Relaxed structures: Pm-3m LaSn3(110) on Cmcm Nb2B3(010)

2 cells of LaSn3(110) on 6 of Nb2B3(010), with [1-10] along [100]; the film is strained by −2.0% and −2.3% in the plane and +2.4% along its normal. The learned potential PET-MAD placed the film on the substrate, for up to three pairs of terminations. DFT then relaxed up to 6 Å on each side of the interface, with the rest of the substrate held and the rest of the film rigid, and the same atoms of each slab alone.

The interface (72 B, 8 La, 48 Nb and 24 Sn atoms), relaxed in r2SCAN+rVV10:
152
Lattice="0 6.6035 0 -9.3698 0 0 0 0 46.08" pbc="T T F"
Nb -8.588 1.65 6.954
Nb -5.465 1.65 6.954
Nb -2.341 1.65 6.954
Nb -8.588 4.951 6.954
Nb -5.465 4.951 6.954
Nb -2.341 4.951 6.954
B -7.026 3.297 7.652
B -3.903 3.297 7.652
B -0.78 3.297 7.652
B -7.026 6.599 7.652
B -3.903 6.599 7.652
B -0.78 6.599 7.652
B -8.588 3.3 8.593
B -5.465 3.3 8.593
B -2.342 3.3 8.593
B -8.588 6.601 8.593
B -5.465 6.601 8.593
B -2.342 6.601 8.593
Nb -7.028 1.649 9.51
Nb -3.905 1.649 9.51
Nb -0.781 1.649 9.51
Nb -7.028 4.951 9.51
Nb -3.905 4.951 9.51
Nb -0.781 4.951 9.51
B -8.59 3.3 10.391
B -5.467 3.3 10.391
B -2.343 3.3 10.391
B -8.59 6.602 10.391
B -5.467 6.602 10.391
B -2.343 6.602 10.391
B -7.028 3.3 11.288
B -3.905 3.3 11.288
B -0.782 3.3 11.288
B -7.028 6.602 11.288
B -3.905 6.602 11.288
B -0.782 6.602 11.288
Nb -8.589 1.651 12.164
Nb -5.466 1.651 12.164
Nb -2.342 1.651 12.164
Nb -8.589 4.953 12.164
Nb -5.466 4.953 12.164
Nb -2.342 4.953 12.164
B -7.027 0 13.074
B -3.904 0 13.074
B -0.781 0 13.074
B -7.027 3.302 13.074
B -3.904 3.302 13.074
B -0.781 3.302 13.074
B -8.589 0 14.037
B -5.466 0 14.037
B -2.342 0 14.037
B -8.589 3.302 14.037
B -5.466 3.302 14.037
B -2.342 3.302 14.037
Nb -7.027 1.651 14.764
Nb -3.904 1.651 14.764
Nb -0.781 1.651 14.764
Nb -7.027 4.953 14.764
Nb -3.904 4.953 14.764
Nb -0.781 4.953 14.764
Nb -8.589 0 16.614
Nb -5.466 0 16.614
Nb -2.342 0 16.614
Nb -8.589 3.302 16.614
Nb -5.466 3.302 16.614
Nb -2.342 3.302 16.614
B -7.027 1.651 17.341
B -3.904 1.651 17.341
B -0.781 1.651 17.341
B -7.027 4.953 17.341
B -3.904 4.953 17.341
B -0.781 4.953 17.341
B -8.589 1.651 18.304
B -5.466 1.651 18.304
B -2.342 1.651 18.304
B -8.589 4.953 18.304
B -5.466 4.953 18.304
B -2.342 4.953 18.304
Nb -7.027 0 19.215
Nb -3.904 0 19.215
Nb -0.781 0 19.215
Nb -7.027 3.302 19.215
Nb -3.904 3.302 19.215
Nb -0.781 3.302 19.215
B -8.589 1.651 20.104
B -5.464 1.652 20.11
B -2.344 1.652 20.11
B -8.589 4.952 20.102
B -5.463 4.952 20.112
B -2.345 4.952 20.112
B -7.022 1.653 20.997
B -3.904 1.652 21.007
B -0.786 1.653 20.997
B -7.025 4.952 20.993
B -3.904 4.952 21.01
B -0.783 4.952 20.993
Nb -8.589 0.002 21.875
Nb -5.459 0.005 21.895
Nb -2.349 0.005 21.895
Nb -8.589 3.3 21.881
Nb -5.459 3.3 21.902
Nb -2.349 3.3 21.902
B -7.018 1.65 22.823
B -0.789 1.65 22.823
B -7.023 4.955 22.81
B -0.785 4.955 22.81
B -3.904 1.653 22.85
B -3.904 4.954 22.86
B -8.589 1.651 23.676
B -8.588 4.955 23.68
B -5.454 4.956 23.718
B -2.353 4.956 23.718
B -5.46 1.653 23.768
B -2.347 1.653 23.769
Nb -3.904 0.011 24.537
Nb -7.016 3.322 24.48
Nb -0.791 3.322 24.48
Nb -7.01 6.586 24.479
Nb -0.797 6.586 24.479
Nb -3.904 3.296 24.555
Sn -8.587 1.65 26.238
Sn -8.589 4.942 26.461
Sn -5.464 4.957 26.517
Sn -2.344 4.958 26.517
La -5.818 1.629 27.587
La -1.987 1.631 27.582
Sn -8.584 6.439 29.067
Sn -8.583 3.232 29.27
Sn -3.898 6.294 29.265
Sn -3.898 3.225 29.639
Sn -6.32 1.645 30.924
Sn -1.473 1.644 30.921
La -6.281 4.982 31.072
La -1.515 4.981 31.072
Sn -8.582 3.286 32.72
Sn -3.897 3.286 32.72
Sn -8.582 6.587 32.72
Sn -3.897 6.587 32.72
La -6.242 1.669 34.368
La -1.557 1.669 34.368
Sn -6.244 4.939 34.387
Sn -1.559 4.939 34.387
Sn -8.586 6.476 35.974
Sn -3.901 6.476 35.974
Sn -8.581 2.982 36.278
Sn -3.896 2.982 36.278
La -6.247 4.866 37.669
La -1.562 4.866 37.669
Sn -6.258 1.494 38.235
Sn -1.573 1.494 38.235
Sn -8.603 3.078 39.267
Sn -3.918 3.078 39.267

The strained slab of Pm-3m LaSn3(110) alone (8 La and 24 Sn atoms), relaxed in r2SCAN+rVV10:
32
Lattice="0 6.6035 0 -9.3698 0 0 0 0 26.88" pbc="T T F"
Sn -8.583 6.277 6.865
Sn -3.898 6.278 6.865
Sn -6.242 4.729 7.761
Sn -1.557 4.729 7.761
La -6.234 1.544 8.456
La -1.549 1.543 8.456
Sn -8.572 6.333 9.893
Sn -3.887 6.334 9.893
Sn -8.573 3.162 10.154
Sn -3.888 3.162 10.154
Sn -6.231 1.622 11.734
Sn -1.546 1.622 11.734
La -6.229 4.954 11.75
La -1.544 4.954 11.75
Sn -8.572 3.253 13.448
Sn -3.887 3.253 13.448
Sn -8.572 6.555 13.448
Sn -3.887 6.555 13.448
La -6.231 1.636 15.096
La -1.546 1.636 15.096
Sn -6.234 4.907 15.115
Sn -1.549 4.907 15.115
Sn -8.575 6.443 16.701
Sn -3.89 6.443 16.701
Sn -8.57 2.95 17.005
Sn -3.885 2.95 17.005
La -6.236 4.834 18.397
La -1.552 4.834 18.397
Sn -6.247 1.461 18.963
Sn -1.562 1.461 18.963
Sn -8.593 3.046 19.994
Sn -3.908 3.046 19.994

The interface (72 B, 8 La, 48 Nb and 24 Sn atoms), relaxed in r2SCAN+rVV10:
152
Lattice="0 6.6035 0 -9.3698 0 0 0 0 44.8" pbc="T T F"
Nb -8.588 1.65 6.626
Nb -5.465 1.65 6.626
Nb -2.341 1.65 6.626
Nb -8.588 4.951 6.626
Nb -5.465 4.951 6.626
Nb -2.341 4.951 6.626
B -7.026 3.297 7.324
B -3.903 3.297 7.324
B -0.78 3.297 7.324
B -7.026 6.599 7.324
B -3.903 6.599 7.324
B -0.78 6.599 7.324
B -8.588 3.3 8.265
B -5.465 3.3 8.265
B -2.342 3.3 8.265
B -8.588 6.601 8.265
B -5.465 6.601 8.265
B -2.342 6.601 8.265
Nb -7.028 1.649 9.182
Nb -3.905 1.649 9.182
Nb -0.781 1.649 9.182
Nb -7.028 4.951 9.182
Nb -3.905 4.951 9.182
Nb -0.781 4.951 9.182
B -8.59 3.3 10.063
B -5.467 3.3 10.063
B -2.343 3.3 10.063
B -8.59 6.602 10.063
B -5.467 6.602 10.063
B -2.343 6.602 10.063
B -7.028 3.3 10.96
B -3.905 3.3 10.96
B -0.782 3.3 10.96
B -7.028 6.602 10.96
B -3.905 6.602 10.96
B -0.782 6.602 10.96
Nb -8.589 1.651 11.836
Nb -5.466 1.651 11.836
Nb -2.342 1.651 11.836
Nb -8.589 4.953 11.836
Nb -5.466 4.953 11.836
Nb -2.342 4.953 11.836
B -7.027 0 12.746
B -3.904 0 12.746
B -0.781 0 12.746
B -7.027 3.302 12.746
B -3.904 3.302 12.746
B -0.781 3.302 12.746
B -8.589 0 13.709
B -5.466 0 13.709
B -2.342 0 13.709
B -8.589 3.302 13.709
B -5.466 3.302 13.709
B -2.342 3.302 13.709
Nb -7.027 1.651 14.436
Nb -3.904 1.651 14.436
Nb -0.781 1.651 14.436
Nb -7.027 4.953 14.436
Nb -3.904 4.953 14.436
Nb -0.781 4.953 14.436
Nb -8.589 0 16.286
Nb -5.466 0 16.286
Nb -2.342 0 16.286
Nb -8.589 3.302 16.286
Nb -5.466 3.302 16.286
Nb -2.342 3.302 16.286
B -7.027 1.651 17.013
B -3.904 1.651 17.013
B -0.781 1.651 17.013
B -7.027 4.953 17.013
B -3.904 4.953 17.013
B -0.781 4.953 17.013
B -8.589 1.651 17.977
B -5.466 1.651 17.977
B -2.342 1.651 17.977
B -8.589 4.953 17.977
B -5.466 4.953 17.977
B -2.342 4.953 17.977
Nb -7.027 0 18.887
Nb -3.904 0 18.887
Nb -0.781 0 18.887
Nb -7.027 3.302 18.887
Nb -3.904 3.302 18.887
Nb -0.781 3.302 18.887
B -8.589 1.653 19.775
B -5.462 1.652 19.783
B -2.346 1.652 19.783
B -8.589 4.951 19.775
B -5.462 4.952 19.783
B -2.346 4.952 19.783
B -7.024 1.653 20.668
B -3.904 1.652 20.675
B -0.784 1.653 20.668
B -7.024 4.951 20.668
B -3.904 4.952 20.675
B -0.784 4.951 20.668
Nb -8.589 0 21.537
Nb -8.589 3.302 21.543
Nb -5.456 0 21.58
Nb -2.352 0 21.58
Nb -5.459 3.302 21.57
Nb -2.349 3.302 21.57
B -7.025 1.654 22.489
B -3.904 1.656 22.528
B -0.783 1.654 22.489
B -3.904 4.948 22.528
B -7.025 4.95 22.489
B -0.783 4.95 22.489
B -8.589 1.644 23.376
B -5.465 1.655 23.384
B -2.343 1.655 23.384
B -5.465 4.949 23.384
B -2.343 4.949 23.384
B -8.589 4.96 23.376
Nb -7.069 0.001 24.126
Nb -0.739 0 24.126
Nb -3.904 0 24.235
Nb -7.069 3.302 24.175
Nb -3.904 3.302 24.225
Nb -0.739 3.302 24.175
Sn -5.838 1.641 26.18
Sn -1.971 1.641 26.18
Sn -5.838 4.968 26.181
Sn -1.972 4.968 26.181
Sn -8.589 3.31 26.894
La -8.589 0.008 27.798
Sn -3.904 3.308 28.064
La -3.904 0.006 28.178
Sn -6.334 1.683 29.634
Sn -1.474 1.683 29.634
Sn -6.333 4.938 29.638
Sn -1.475 4.938 29.638
Sn -8.589 0.007 31.373
Sn -3.904 0.007 31.373
La -8.589 3.309 31.373
La -3.904 3.309 31.373
Sn -6.247 1.658 33.104
Sn -1.562 1.658 33.104
Sn -6.247 4.96 33.104
Sn -1.562 4.96 33.104
La -8.592 0.007 34.709
La -3.907 0.007 34.709
Sn -8.587 3.309 34.709
Sn -3.902 3.309 34.709
Sn -6.246 1.494 36.651
Sn -1.561 1.494 36.651
Sn -6.247 5.128 36.652
Sn -1.562 5.128 36.652
La -8.59 3.312 37.91
La -3.905 3.312 37.91
Sn -8.589 0.012 38.277
Sn -3.905 0.012 38.277

The strained slab of Pm-3m LaSn3(110) alone (8 La and 24 Sn atoms), relaxed in r2SCAN+rVV10:
32
Lattice="0 6.6035 0 -9.3698 0 0 0 0 25.6" pbc="T T F"
Sn -6.249 1.866 6.901
Sn -1.564 1.866 6.901
Sn -6.25 4.759 6.907
Sn -1.565 4.759 6.907
Sn -8.591 3.312 8.334
Sn -3.906 3.312 8.334
La -8.591 0.009 8.499
La -3.906 0.009 8.499
Sn -6.248 1.639 10.158
Sn -1.563 1.639 10.158
Sn -6.249 4.982 10.157
Sn -1.564 4.982 10.157
Sn -8.59 0.011 11.835
Sn -3.905 0.011 11.835
La -8.59 3.313 11.835
La -3.905 3.313 11.835
Sn -6.248 1.662 13.566
Sn -1.563 1.662 13.566
Sn -6.248 4.964 13.566
Sn -1.563 4.964 13.566
La -8.592 0.012 15.171
La -3.908 0.012 15.171
Sn -8.588 3.313 15.171
Sn -3.903 3.313 15.171
Sn -6.247 1.499 17.113
Sn -1.562 1.499 17.113
Sn -6.248 5.133 17.113
Sn -1.563 5.133 17.113
La -8.591 3.316 18.372
La -3.906 3.316 18.372
Sn -8.59 0.016 18.738
Sn -3.905 0.016 18.738

The interface (72 B, 8 La, 48 Nb and 24 Sn atoms), relaxed in r2SCAN+rVV10:
152
Lattice="0 6.6035 0 -9.3698 0 0 0 0 44.8" pbc="T T F"
Nb -8.588 1.65 6.63
Nb -5.465 1.65 6.63
Nb -2.341 1.65 6.63
Nb -8.588 4.951 6.63
Nb -5.465 4.951 6.63
Nb -2.341 4.951 6.63
B -7.026 3.297 7.328
B -3.903 3.297 7.328
B -0.78 3.297 7.328
B -7.026 6.599 7.328
B -3.903 6.599 7.328
B -0.78 6.599 7.328
B -8.588 3.3 8.269
B -5.465 3.3 8.269
B -2.342 3.3 8.269
B -8.588 6.601 8.269
B -5.465 6.601 8.269
B -2.342 6.601 8.269
Nb -7.028 1.649 9.186
Nb -3.905 1.649 9.186
Nb -0.781 1.649 9.186
Nb -7.028 4.951 9.186
Nb -3.905 4.951 9.186
Nb -0.781 4.951 9.186
B -8.59 3.3 10.068
B -5.467 3.3 10.068
B -2.343 3.3 10.068
B -8.59 6.602 10.068
B -5.467 6.602 10.068
B -2.343 6.602 10.068
B -7.028 3.3 10.964
B -3.905 3.3 10.964
B -0.782 3.3 10.964
B -7.028 6.602 10.964
B -3.905 6.602 10.964
B -0.782 6.602 10.964
Nb -8.589 1.651 11.84
Nb -5.466 1.651 11.84
Nb -2.342 1.651 11.84
Nb -8.589 4.953 11.84
Nb -5.466 4.953 11.84
Nb -2.342 4.953 11.84
B -7.027 0 12.75
B -3.904 0 12.75
B -0.781 0 12.75
B -7.027 3.302 12.75
B -3.904 3.302 12.75
B -0.781 3.302 12.75
B -8.589 0 13.713
B -5.466 0 13.713
B -2.342 0 13.713
B -8.589 3.302 13.713
B -5.466 3.302 13.713
B -2.342 3.302 13.713
Nb -7.027 1.651 14.44
Nb -3.904 1.651 14.44
Nb -0.781 1.651 14.44
Nb -7.027 4.953 14.44
Nb -3.904 4.953 14.44
Nb -0.781 4.953 14.44
Nb -8.589 0 16.291
Nb -5.466 0 16.291
Nb -2.342 0 16.291
Nb -8.589 3.302 16.291
Nb -5.466 3.302 16.291
Nb -2.342 3.302 16.291
B -7.027 1.651 17.017
B -3.904 1.651 17.017
B -0.781 1.651 17.017
B -7.027 4.953 17.017
B -3.904 4.953 17.017
B -0.781 4.953 17.017
B -8.589 1.651 17.981
B -5.466 1.651 17.981
B -2.342 1.651 17.981
B -8.589 4.953 17.981
B -5.466 4.953 17.981
B -2.342 4.953 17.981
Nb -7.027 0 18.891
Nb -3.904 0 18.891
Nb -0.781 0 18.891
Nb -7.027 3.302 18.891
Nb -3.904 3.302 18.891
Nb -0.781 3.302 18.891
B -8.589 1.651 19.778
B -5.463 1.651 19.787
B -2.345 1.651 19.788
B -8.589 4.953 19.781
B -5.464 4.952 19.783
B -2.344 4.952 19.783
B -7.025 1.651 20.668
B -3.904 1.651 20.673
B -0.783 1.651 20.669
B -7.023 4.952 20.676
B -3.904 4.952 20.685
B -0.785 4.952 20.676
Nb -8.589 0.003 21.547
Nb -8.589 3.299 21.546
Nb -5.46 3.313 21.571
Nb -2.348 3.313 21.571
Nb -5.46 6.592 21.571
Nb -2.348 6.592 21.571
B -7.026 1.651 22.486
B -3.904 1.651 22.494
B -0.782 1.651 22.486
B -7.022 4.952 22.519
B -3.904 4.952 22.534
B -0.786 4.952 22.519
B -8.589 1.651 23.36
B -5.475 1.651 23.357
B -2.333 1.651 23.358
B -8.589 4.953 23.379
B -5.481 4.952 23.483
B -2.328 4.952 23.482
Nb -7.079 0.024 24.168
Nb -3.904 0.022 24.175
Nb -0.729 0.024 24.168
Nb -7.081 3.277 24.169
Nb -3.904 3.28 24.175
Nb -0.727 3.278 24.169
Sn -5.571 1.651 26.095
Sn -2.237 1.651 26.095
La -5.803 4.953 26.629
La -2.005 4.953 26.63
Sn -8.589 0.072 26.871
Sn -8.589 3.246 26.878
Sn -3.904 0.067 28.513
Sn -3.904 3.238 28.514
La -6.549 1.652 29.546
La -1.264 1.652 29.557
Sn -6.46 4.954 29.877
Sn -1.344 4.954 29.877
Sn -8.586 0.001 31.544
Sn -3.901 0.001 31.544
Sn -8.586 3.303 31.544
Sn -3.901 3.303 31.544
Sn -6.244 1.652 33.275
Sn -1.559 1.652 33.275
La -6.244 4.954 33.275
La -1.559 4.954 33.275
Sn -8.584 0.021 34.926
Sn -3.899 0.021 34.926
Sn -8.586 3.277 34.921
Sn -3.901 3.277 34.921
La -6.247 1.646 36.605
La -1.562 1.646 36.605
Sn -6.246 4.951 36.77
Sn -1.561 4.951 36.77
Sn -8.588 3.506 38.212
Sn -3.903 3.506 38.212
Sn -8.591 6.376 38.244
Sn -3.906 6.376 38.244

The strained slab of Pm-3m LaSn3(110) alone (8 La and 24 Sn atoms), relaxed in r2SCAN+rVV10:
32
Lattice="0 6.6035 0 -9.3698 0 0 0 0 25.6" pbc="T T F"
Sn -6.239 1.65 6.828
Sn -1.554 1.65 6.828
La -6.239 4.951 7.126
La -1.555 4.951 7.126
Sn -8.582 0.124 8.476
Sn -3.897 0.124 8.476
Sn -8.582 3.178 8.479
Sn -3.897 3.178 8.479
Sn -6.239 4.951 10.346
Sn -1.554 4.951 10.346
La -6.239 1.649 10.371
La -1.555 1.649 10.371
Sn -8.582 3.3 12.033
Sn -3.897 3.3 12.033
Sn -8.582 6.602 12.033
Sn -3.897 6.602 12.033
Sn -6.239 1.649 13.764
Sn -1.554 1.649 13.764
La -6.239 4.951 13.764
La -1.554 4.951 13.764
Sn -8.579 0.018 15.415
Sn -3.894 0.018 15.415
Sn -8.582 3.274 15.41
Sn -3.897 3.274 15.41
La -6.242 1.644 17.094
La -1.558 1.644 17.094
Sn -6.242 4.948 17.258
Sn -1.557 4.948 17.258
Sn -8.584 3.503 18.701
Sn -3.899 3.503 18.701
Sn -8.586 6.373 18.733
Sn -3.901 6.373 18.733
